Relaxed structures: In0.625Ga0.375As0.25P0.75/In0.625Al0.375As on In0.625Al0.375As(001)

Each layer is strained to the substrate's lattice, and an alloy is one quasirandom cell.

Bulk In0.625Ga0.375As0.25P0.75, strained in its (001) plane (4 As, 6 Ga, 10 In and 12 P atoms), relaxed in r2SCAN+rVV10:
32
Lattice="8.3835 0 0 0 8.3835 0 0 0 11.1901" pbc="T T T"
In 4.232 0.045 0.584
In 8.345 0.04 0.615
In 4.198 4.158 0.629
Ga 8.371 4.163 0.641
P 1.99 4.179 1.979
P 6.389 4.178 1.982
As 2.112 0.002 2.104
P 6.273 0.004 2.103
In 6.28 2.138 3.492
In 2.101 2.173 3.538
In 6.282 6.236 3.509
In 2.099 6.201 3.556
P 4.205 2.218 4.959
P 4.206 6.156 5.019
As 8.366 2.102 5.057
As 8.365 6.279 5.127
In 4.233 0.029 6.32
Ga 4.206 4.149 6.344
Ga 8.337 0.039 6.412
Ga 8.374 4.15 6.424
P 2.11 4.094 7.634
P 6.277 4.095 7.639
As 2.005 0.095 7.752
P 6.38 0.103 7.754
Ga 6.316 2.149 9.033
In 6.321 6.245 9.044
Ga 2.073 2.181 9.071
In 2.067 6.207 9.087
P 4.206 2.119 10.269
P 8.374 2.225 10.382
P 4.207 6.279 10.434
P 8.371 6.17 10.549

A superlattice of the two layers (7 Al, 31 As, 7 Ga, 34 In and 17 P atoms), relaxed in r2SCAN:
96
Lattice="8.3835 0 0 0 8.3835 0 0 0 34.5496" pbc="T T T"
Ga 0.011 4.203 0.736
In 4.177 4.204 0.74
In 4.227 8.372 0.71
In 8.352 8.376 0.7
P 6.393 4.209 2.046
P 1.988 4.211 2.086
As 2.103 8.36 2.202
P 6.284 8.362 2.184
In 6.286 2.143 3.525
In 2.1 2.172 3.591
In 6.289 6.233 3.598
In 2.096 6.204 3.668
P 4.212 2.219 4.989
As 8.364 2.103 5.091
P 4.213 6.157 5.087
As 8.362 6.277 5.2
In 4.236 0.037 6.353
Ga 8.334 0.046 6.444
Ga 4.211 4.142 6.379
Ga 8.371 4.142 6.456
P 2.107 4.092 7.645
P 6.281 4.091 7.656
As 2.003 0.098 7.765
P 6.382 0.106 7.771
Ga 6.32 2.149 9.03
In 6.328 6.245 9.041
Ga 2.07 2.184 9.065
In 2.061 6.205 9.082
P 4.207 2.121 10.227
P 8.373 2.225 10.366
P 4.208 6.28 10.403
P 8.371 6.173 10.545
In 4.232 0.057 11.712
In 8.346 0.051 11.782
In 4.206 4.151 11.761
Ga 8.366 4.154 11.807
P 2.011 4.163 13.097
P 6.372 4.163 13.13
As 2.13 0.021 13.229
P 6.255 0.022 13.23
In 6.245 2.13 14.649
In 2.134 6.198 14.621
In 6.251 6.249 14.599
In 2.138 2.18 14.671
As 8.38 2.104 16.13
P 4.196 6.165 16.125
As 8.381 6.28 16.099
P 4.196 2.215 16.165
Al 4.193 4.2 17.487
In 4.18 8.373 17.484
In 8.38 4.198 17.646
In 0.012 8.377 17.623
As 2.245 4.197 18.989
As 6.135 4.197 18.972
As 2.136 8.378 19.113
As 6.248 8.378 19.073
In 2.157 2.136 20.598
In 6.228 2.13 20.553
In 2.156 6.246 20.608
In 6.229 6.252 20.562
As 8.361 2.206 22.051
As 8.361 6.176 22.058
As 4.218 2.095 22.21
As 4.218 6.287 22.216
Al 4.228 0 23.512
In 8.328 0.001 23.482
Al 4.227 4.19 23.506
Al 8.338 4.189 23.477
As 2.088 4.19 24.716
As 2.191 8.382 24.829
As 6.284 4.19 24.902
As 6.17 8.383 25.015
In 2.136 2.131 26.305
Al 6.249 2.126 26.303
In 2.136 6.25 26.306
Al 6.249 6.255 26.304
As 8.282 2.092 27.652
As 8.282 6.29 27.655
As 4.297 2.201 27.797
As 4.297 6.181 27.8
In 4.234 0.001 29.247
In 8.341 0.001 29.198
Al 4.226 4.189 29.231
In 8.349 4.189 29.188
As 2.182 4.187 30.596
As 2.071 0.003 30.717
As 6.199 4.186 30.668
As 6.315 0.003 30.815
In 2.085 2.135 32.226
In 2.082 6.247 32.21
In 6.302 2.149 32.281
In 6.304 6.233 32.266
As 4.18 6.278 33.739
As 4.179 2.106 33.767
As 0.015 2.215 33.837
As 0.015 6.17 33.817
